Relaxed structures: P41212 SiO2(001) on P-3m1 CaZn2P2(0001)

3 cells of SiO2(001) on 5 of CaZn2P2(0001), with [110] along [1-100]; the film is strained by −1.0% and −4.8% in the plane and +0.5% along its normal. The learned potential PET-MAD placed the film on the substrate, for up to three pairs of terminations. DFT then relaxed up to 6 Å on each side of the interface, with the rest of the substrate held and the rest of the film rigid, and the same atoms of each slab alone.

The interface (20 Ca, 66 O, 40 P, 33 Si and 40 Zn atoms), relaxed in r2SCAN+rVV10:
199
Lattice="0 6.9347 0 -10.0093 -3.4673 0 0 0 60.48" pbc="T T F"
Zn -8.009 -2.311 7.663
Zn -6.007 1.157 7.663
Zn -2.003 1.157 7.663
Zn -4.005 4.624 7.663
Zn -0.002 4.624 7.663
P -6.008 -1.156 8.019
P -8.01 2.312 8.019
P -4.006 2.311 8.019
P -0.003 2.312 8.019
P -2.005 5.779 8.019
Ca -8.008 0 9.931
Ca -4.005 0 9.931
Ca -0.001 0 9.931
Ca -6.006 3.467 9.931
Ca -2.003 3.467 9.931
P -8.008 -2.312 11.701
P -6.006 1.155 11.701
P -2.002 1.155 11.701
P -4.004 4.622 11.701
P 0 4.622 11.701
Zn -6.006 -1.156 12.398
Zn -8.007 2.312 12.398
Zn -4.004 2.312 12.398
Zn 0 2.312 12.398
Zn -2.002 5.779 12.398
Zn -8.007 -2.311 14.206
Zn -6.006 1.156 14.206
Zn -2.002 1.156 14.206
Zn -4.004 4.623 14.206
Zn 0 4.623 14.206
P -6.006 -1.156 14.911
P -8.007 2.312 14.911
P -4.004 2.312 14.911
P 0 2.312 14.911
P -2.002 5.779 14.911
Ca -8.007 0 16.697
Ca -4.004 0 16.697
Ca 0 0 16.697
Ca -6.006 3.467 16.697
Ca -2.002 3.467 16.697
P -8.007 -2.311 18.484
P -6.006 1.156 18.484
P -2.002 1.156 18.484
P -4.004 4.623 18.484
P 0 4.623 18.484
Zn -6.006 -1.156 19.188
Zn -8.007 2.312 19.188
Zn -4.004 2.312 19.188
Zn 0 2.312 19.188
Zn -2.002 5.779 19.188
Zn -8.007 -2.311 20.996
Zn -6.006 1.156 20.996
Zn -2.002 1.156 20.996
Zn -4.004 4.623 20.996
Zn 0 4.623 20.996
P -6.006 -1.156 21.701
P -8.007 2.312 21.701
P -4.004 2.312 21.701
P 0 2.312 21.701
P -2.002 5.779 21.701
Ca -8.007 0 23.487
Ca -4.004 0 23.487
Ca 0 0 23.487
Ca -6.006 3.467 23.487
Ca -2.002 3.467 23.487
P -8.007 -2.311 25.274
P -6.006 1.156 25.274
P -2.002 1.156 25.274
P -4.004 4.623 25.274
P 0 4.623 25.274
Zn -6.006 -1.156 25.978
Zn -8.007 2.312 25.978
Zn -4.004 2.312 25.978
Zn 0 2.312 25.978
Zn -2.002 5.779 25.978
Zn -8.007 -2.311 27.786
Zn -6.006 1.156 27.786
Zn -2.002 1.156 27.786
Zn -4.004 4.623 27.786
Zn 0 4.623 27.786
P -5.997 -1.159 28.475
P -10.007 -1.133 28.505
P -8.019 2.299 28.504
P -4.005 2.303 28.476
P -1.999 5.771 28.497
Ca -0.046 0.058 30.209
Ca -7.894 -0.038 30.29
Ca -3.997 -0.038 30.33
Ca -5.996 3.464 30.286
Ca -2.071 3.456 30.26
P -8.061 -2.376 31.898
P -2.004 1.164 32.07
P -3.933 4.632 32.101
P -5.985 1.166 32.162
Zn -9.991 -1.274 32.54
Zn -3.996 2.349 32.518
Zn -5.994 -1.199 32.654
Zn -7.918 2.365 32.721
P -9.953 1.096 32.978
Zn -2.04 5.833 32.966
O -6.421 -1.592 34.42
O -2.038 -0.426 34.875
Si -9.898 0.412 35.128
O -8.833 -0.789 35.338
Si -7.558 -1.822 35.445
O -8.152 3.58 35.531
O -1.356 3.291 35.551
Si -3.166 0.233 35.671
O -4.514 -0.522 35.966
O -9.636 1.579 36.223
O -3.14 1.642 36.404
Si -8.943 2.916 36.774
O -6.846 -1.645 36.925
Si -2.221 2.928 36.852
Si -5.635 -0.629 37.155
O -9.975 -2.901 37.343
O -6.254 0.842 37.332
O -3.177 4.143 37.329
O -8.075 2.525 38.089
O -1.381 2.522 38.169
O -4.805 -1.067 38.471
Si -0.163 1.552 38.61
Si -6.825 1.658 38.594
Si -3.472 4.987 38.686
O -8.934 -0.974 39.029
O -2.244 5.988 39.01
O -5.644 2.654 39.057
O -7.168 0.694 39.856
O -0.486 0.696 39.941
O -3.667 4.06 39.98
Si -8.05 -0.582 40.334
Si -4.714 2.885 40.334
Si -1.377 6.352 40.334
O -7.153 -1.851 40.753
O -3.817 1.617 40.753
O -0.48 5.084 40.753
O -8.915 -0.207 41.642
O -2.242 -0.207 41.642
O -5.578 3.261 41.642
Si -3.488 0.725 42.055
Si -6.824 4.192 42.055
Si -0.151 4.192 42.055
O -4.718 -0.229 42.468
O -8.054 3.239 42.468
O -1.381 3.239 42.468
O -6.507 -1.846 43.358
O -9.844 1.622 43.358
O -3.171 1.622 43.358
Si -5.585 -0.595 43.778
Si -8.921 2.873 43.778
Si -2.248 2.873 43.778
O -9.819 -2.795 44.199
O -6.483 0.673 44.199
O -3.146 4.14 44.199
O -4.722 -0.972 45.087
O -8.058 2.495 45.087
O -1.385 2.495 45.087
Si -6.811 1.566 45.501
Si -0.138 1.566 45.501
Si -3.475 5.033 45.501
O -8.919 -0.945 45.912
O -5.582 2.522 45.912
O -2.246 5.989 45.912
O -7.126 0.669 46.803
O -0.453 0.669 46.803
O -3.79 4.136 46.803
Si -8.05 -0.582 47.221
Si -4.714 2.885 47.221
Si -1.377 6.352 47.221
O -7.153 -1.851 47.641
O -3.817 1.617 47.641
O -0.48 5.084 47.641
O -8.928 -0.229 48.531
O -2.255 -0.229 48.531
O -5.591 3.238 48.531
Si -3.506 0.707 48.932
Si -6.842 4.175 48.932
Si -0.169 4.175 48.932
O -4.756 -0.235 49.317
O -8.093 3.232 49.317
O -1.42 3.232 49.317
O -6.514 -1.883 50.249
O -9.85 1.585 50.249
O -3.177 1.585 50.249
Si -5.616 -0.607 50.644
Si -8.952 2.86 50.644
Si -2.279 2.86 50.644
O -9.895 -2.824 51.039
O -6.558 0.643 51.039
O -3.222 4.11 51.039
O -4.642 -0.9 51.902
O -7.979 2.567 51.902
O -1.306 2.567 51.902
Si -9.869 -1.573 52.049
Si -6.532 1.894 52.049
Si -3.196 5.362 52.049
O -8.676 -1.021 52.796
O -5.34 2.447 52.796
O -2.003 5.914 52.796

The strained slab of P41212 SiO2(001) alone (66 O and 33 Si atoms), relaxed in r2SCAN+rVV10:
99
Lattice="0 6.9347 0 -10.0093 -3.4673 0 0 0 33.6" pbc="T T F"
O -6.64 -1.843 7.346
Si -7.419 -2.013 8.633
O -1.778 -0.292 8.672
O -8.677 -0.807 8.818
O -8.202 3.513 9.02
Si -3.078 0.244 9.228
O -4.488 -0.474 9.341
Si -9.787 0.148 9.259
O -1.282 3.148 9.267
O -9.604 1.547 9.914
O -3.26 1.649 10.011
O -6.662 -1.776 10.108
Si -8.888 2.966 10.335
Si -5.607 -0.661 10.507
Si -2.306 2.846 10.505
O -6.367 0.733 10.817
O -9.935 -2.879 10.919
O -3.159 4.144 10.893
O -8.006 2.561 11.637
O -1.445 2.449 11.816
O -4.819 -1.051 11.881
Si -6.803 1.597 12.1
Si -0.175 1.518 12.205
Si -3.511 5.016 12.215
O -8.954 -0.971 12.565
O -5.586 2.549 12.566
O -2.275 6.006 12.562
O -7.18 0.67 13.385
O -0.446 0.654 13.53
O -3.737 4.094 13.514
Si -8.058 -0.602 13.874
Si -4.722 2.865 13.874
Si -1.385 6.332 13.874
O -7.161 -1.871 14.294
O -3.825 1.597 14.294
O -0.488 5.064 14.294
O -8.923 -0.227 15.182
O -2.25 -0.227 15.182
O -5.587 3.241 15.182
Si -3.496 0.705 15.595
Si -6.832 4.172 15.595
Si -0.159 4.172 15.595
O -4.726 -0.249 16.009
O -8.062 3.219 16.009
O -1.39 3.219 16.009
O -6.516 -1.866 16.898
O -9.852 1.602 16.898
O -3.179 1.602 16.898
Si -5.593 -0.615 17.319
Si -8.93 2.853 17.319
Si -2.257 2.853 17.319
O -9.827 -2.815 17.74
O -6.491 0.652 17.74
O -3.154 4.12 17.74
O -4.73 -0.992 18.627
O -8.066 2.475 18.627
O -1.394 2.475 18.627
Si -6.819 1.546 19.041
Si -0.146 1.546 19.041
Si -3.483 5.013 19.041
O -8.927 -0.965 19.452
O -5.591 2.502 19.452
O -2.254 5.969 19.452
O -7.134 0.649 20.343
O -0.462 0.649 20.343
O -3.798 4.116 20.343
Si -8.058 -0.602 20.761
Si -4.722 2.865 20.761
Si -1.385 6.332 20.761
O -7.161 -1.871 21.181
O -3.825 1.597 21.181
O -0.488 5.064 21.181
O -8.936 -0.249 22.072
O -2.263 -0.249 22.072
O -5.599 3.218 22.072
Si -3.514 0.687 22.472
Si -6.85 4.155 22.472
Si -0.177 4.155 22.472
O -4.764 -0.255 22.857
O -8.101 3.212 22.857
O -1.428 3.212 22.857
O -6.522 -1.903 23.789
O -9.858 1.565 23.789
O -3.186 1.565 23.789
Si -5.624 -0.627 24.184
Si -8.96 2.84 24.184
Si -2.288 2.84 24.184
O -9.903 -2.844 24.579
O -6.566 0.623 24.579
O -3.23 4.09 24.579
O -4.65 -0.92 25.442
O -7.987 2.547 25.442
O -1.314 2.547 25.442
Si -9.877 -1.593 25.59
Si -6.541 1.875 25.59
Si -3.204 5.342 25.59
O -8.684 -1.041 26.336
O -5.348 2.427 26.336
O -2.011 5.894 26.336

The interface (20 Ca, 66 O, 40 P, 33 Si and 40 Zn atoms), relaxed in r2SCAN+rVV10:
199
Lattice="0 6.9347 0 -10.0093 -3.4673 0 0 0 60.48" pbc="T T F"
Zn -8.009 -2.311 7.336
Zn -6.007 1.157 7.336
Zn -2.003 1.157 7.336
Zn -4.005 4.624 7.336
Zn -0.002 4.624 7.336
P -6.008 -1.156 7.692
P -8.01 2.312 7.692
P -4.006 2.311 7.692
P -0.003 2.312 7.692
P -2.005 5.779 7.692
Ca -8.008 0 9.604
Ca -4.005 0 9.604
Ca -0.001 0 9.604
Ca -6.006 3.467 9.604
Ca -2.003 3.467 9.604
P -8.008 -2.312 11.375
P -6.006 1.155 11.375
P -2.002 1.155 11.375
P -4.004 4.622 11.375
P 0 4.622 11.375
Zn -6.006 -1.156 12.071
Zn -8.007 2.312 12.071
Zn -4.004 2.312 12.071
Zn 0 2.312 12.071
Zn -2.002 5.779 12.071
Zn -8.007 -2.311 13.879
Zn -6.006 1.156 13.879
Zn -2.002 1.156 13.879
Zn -4.004 4.623 13.879
Zn 0 4.623 13.879
P -6.006 -1.156 14.584
P -8.007 2.312 14.584
P -4.004 2.312 14.584
P 0 2.312 14.584
P -2.002 5.779 14.584
Ca -8.007 0 16.37
Ca -4.004 0 16.37
Ca 0 0 16.37
Ca -6.006 3.467 16.37
Ca -2.002 3.467 16.37
P -8.007 -2.311 18.157
P -6.006 1.156 18.157
P -2.002 1.156 18.157
P -4.004 4.623 18.157
P 0 4.623 18.157
Zn -6.006 -1.156 18.861
Zn -8.007 2.312 18.861
Zn -4.004 2.312 18.861
Zn 0 2.312 18.861
Zn -2.002 5.779 18.861
Zn -8.007 -2.311 20.669
Zn -6.006 1.156 20.669
Zn -2.002 1.156 20.669
Zn -4.004 4.623 20.669
Zn 0 4.623 20.669
P -6.006 -1.156 21.374
P -8.007 2.312 21.374
P -4.004 2.312 21.374
P 0 2.312 21.374
P -2.002 5.779 21.374
Ca -8.007 0 23.16
Ca -4.004 0 23.16
Ca 0 0 23.16
Ca -6.006 3.467 23.16
Ca -2.002 3.467 23.16
P -8.007 -2.311 24.947
P -6.006 1.156 24.947
P -2.002 1.156 24.947
P -4.004 4.623 24.947
P 0 4.623 24.947
Zn -6.006 -1.156 25.651
Zn -8.007 2.312 25.651
Zn -4.004 2.312 25.651
Zn 0 2.312 25.651
Zn -2.002 5.779 25.651
Zn -8.007 -2.311 27.459
Zn -6.006 1.156 27.459
Zn -2.002 1.156 27.459
Zn -4.004 4.623 27.459
Zn 0 4.623 27.459
P -6.014 -1.162 28.145
P -7.996 2.301 28.148
P -3.998 2.305 28.179
P -0.003 2.303 28.175
P -2.002 5.809 28.171
Ca -4.134 -0.024 29.945
Ca -9.894 3.415 29.909
Ca -1.984 3.548 29.873
Ca -7.982 -0.004 30.007
Ca -6.023 3.464 29.99
P -3.93 4.638 31.578
P -8.042 -2.287 31.721
P -0.043 4.617 31.729
P -5.995 1.122 31.878
Zn -9.953 -1.116 32.337
Zn -8.014 2.351 32.339
Zn -4.093 2.412 32.28
Zn -2.011 5.72 32.336
Zn -5.953 -1.252 32.495
P -2.011 1.18 32.695
O -5.597 4.841 34.173
O -8.42 2.291 34.265
Si -2.666 1.589 34.813
O -3.666 2.894 34.767
Si -4.889 3.949 35.229
O -9.485 -0.042 35.43
O -3.301 0.206 35.404
Si -8.629 1.291 35.388
O -1.473 1.887 35.907
O -5.913 2.891 35.94
O -4.327 4.912 36.441
Si -0.499 2.923 36.631
Si -3.834 -0.525 36.75
O -8.028 1.595 36.824
Si -6.984 2.84 37.107
O -1.293 4.23 37.137
O -7.829 4.195 37.253
O -4.919 0.516 37.374
O -9.688 -1.114 37.9
O -2.752 -0.719 37.955
Si -1.674 5.121 38.438
Si -8.368 -1.851 38.485
O -6.287 2.479 38.509
Si -5.002 1.506 38.649
O -7.204 -0.819 38.943
O -3.717 2.442 38.891
O -0.395 5.98 38.901
O -2.074 4.196 39.712
O -8.695 -2.747 39.791
O -5.201 0.623 39.973
Si -6.239 -0.572 40.22
Si -9.576 2.895 40.22
Si -2.903 2.895 40.22
O -5.343 -1.841 40.64
O -8.679 1.626 40.64
O -2.006 1.626 40.64
O -7.104 -0.197 41.528
O -3.768 3.271 41.528
O -0.431 6.738 41.528
Si -8.35 0.735 41.942
Si -1.677 0.735 41.942
Si -5.014 4.202 41.942
O -9.58 -0.219 42.355
O -2.907 -0.219 42.355
O -6.244 3.248 42.355
O -8.033 1.631 43.244
O -1.36 1.631 43.244
O -4.697 5.099 43.244
Si -3.775 -0.585 43.665
Si -7.111 2.882 43.665
Si -0.438 2.882 43.665
O -4.672 0.682 44.086
O -8.009 4.149 44.086
O -1.336 4.149 44.086
O -9.584 -0.963 44.974
O -2.911 -0.963 44.974
O -6.248 2.505 44.974
Si -8.337 -1.892 45.387
Si -5 1.576 45.387
Si -1.664 5.043 45.387
O -7.109 -0.935 45.798
O -3.772 2.532 45.798
O -0.436 5.999 45.798
O -8.652 -2.788 46.69
O -5.316 0.679 46.69
O -1.979 4.146 46.69
Si -6.239 -0.572 47.108
Si -9.576 2.895 47.108
Si -2.903 2.895 47.108
O -5.343 -1.841 47.527
O -8.679 1.626 47.527
O -2.006 1.626 47.527
O -7.115 -0.214 48.417
O -3.779 3.253 48.417
O -0.442 6.721 48.417
Si -8.363 0.722 48.822
Si -1.69 0.722 48.822
Si -5.027 4.189 48.822
O -9.619 -0.198 49.232
O -2.946 -0.198 49.232
O -6.283 3.269 49.232
O -8.032 1.608 50.13
O -1.359 1.608 50.13
O -4.695 5.075 50.13
Si -3.813 -0.567 50.539
Si -7.149 2.9 50.539
Si -0.476 2.9 50.539
O -8.062 -2.766 50.937
O -4.726 0.701 50.937
O -1.389 4.169 50.937
O -9.621 -0.991 51.843
O -2.949 -0.991 51.843
O -6.285 2.477 51.843
Si -9.1 -2.482 52.145
Si -5.763 0.986 52.145
Si -2.427 4.453 52.145
O -6.244 -0.036 53.144
O -9.581 3.431 53.144
O -2.908 3.431 53.144

The strained slab of P41212 SiO2(001) alone (66 O and 33 Si atoms), relaxed in r2SCAN+rVV10:
99
Lattice="0 6.9347 0 -10.0093 -3.4673 0 0 0 33.6" pbc="T T F"
O -9.013 1.647 7.129
O -4.813 4.771 7.223
Si -8.97 0.997 8.483
Si -4.923 3.913 8.463
O -3.757 2.688 8.7
O -3.038 -0.118 8.906
O -6.27 3.062 8.902
O -9.671 -0.386 8.965
Si -3.126 1.438 9.376
O -8.251 1.587 9.819
O -4.715 4.849 9.92
O -1.715 1.732 10.088
Si -7.205 2.794 10.143
Si -3.798 -0.834 10.159
Si -0.546 2.829 10.289
O -4.377 0.799 10.574
O -7.996 4.114 10.641
O -1.261 4.238 10.628
O -2.956 -1.012 11.53
O -6.35 2.307 11.462
O -9.66 -1.065 11.562
Si -8.338 -1.918 11.923
Si -5.006 1.598 11.918
Si -1.658 5.068 11.941
O -7.132 -0.914 12.331
O -3.828 2.608 12.339
O -0.465 6.065 12.342
O -8.597 -2.813 13.247
O -5.233 0.608 13.159
O -1.937 4.124 13.222
Si -6.227 -0.577 13.63
Si -9.564 2.89 13.63
Si -2.891 2.89 13.63
O -5.33 -1.845 14.05
O -8.667 1.622 14.05
O -1.994 1.622 14.05
O -7.092 -0.201 14.938
O -3.756 3.266 14.938
O -0.419 6.733 14.938
Si -8.338 0.73 15.351
Si -1.665 0.73 15.351
Si -5.001 4.197 15.351
O -9.568 -0.224 15.765
O -2.895 -0.224 15.765
O -6.232 3.244 15.765
O -8.021 1.627 16.654
O -1.348 1.627 16.654
O -4.685 5.094 16.654
Si -3.762 -0.59 17.075
Si -7.099 2.878 17.075
Si -0.426 2.878 17.075
O -4.66 0.678 17.496
O -7.996 4.145 17.496
O -1.323 4.145 17.496
O -9.572 -0.967 18.383
O -2.899 -0.967 18.383
O -6.236 2.5 18.383
Si -8.325 -1.896 18.797
Si -4.988 1.571 18.797
Si -1.652 5.038 18.797
O -7.096 -0.94 19.208
O -3.76 2.527 19.208
O -0.423 5.995 19.208
O -8.64 -2.793 20.099
O -5.304 0.674 20.099
O -1.967 4.142 20.099
Si -6.227 -0.577 20.517
Si -9.564 2.89 20.517
Si -2.891 2.89 20.517
O -5.33 -1.845 20.937
O -8.667 1.622 20.937
O -1.994 1.622 20.937
O -7.103 -0.219 21.827
O -3.767 3.249 21.827
O -0.43 6.716 21.827
Si -8.351 0.717 22.232
Si -1.678 0.717 22.232
Si -5.014 4.184 22.232
O -9.607 -0.203 22.641
O -2.934 -0.203 22.641
O -6.27 3.264 22.641
O -8.019 1.604 23.539
O -1.347 1.603 23.539
O -4.683 5.071 23.539
Si -3.801 -0.572 23.948
Si -7.137 2.896 23.948
Si -0.464 2.896 23.948
O -8.05 -2.771 24.347
O -4.714 0.697 24.347
O -1.377 4.164 24.347
O -9.609 -0.995 25.253
O -2.936 -0.995 25.253
O -6.273 2.472 25.253
Si -9.088 -2.486 25.554
Si -5.751 0.981 25.554
Si -2.415 4.449 25.554
O -6.232 -0.04 26.553
O -9.568 3.427 26.553
O -2.895 3.427 26.553
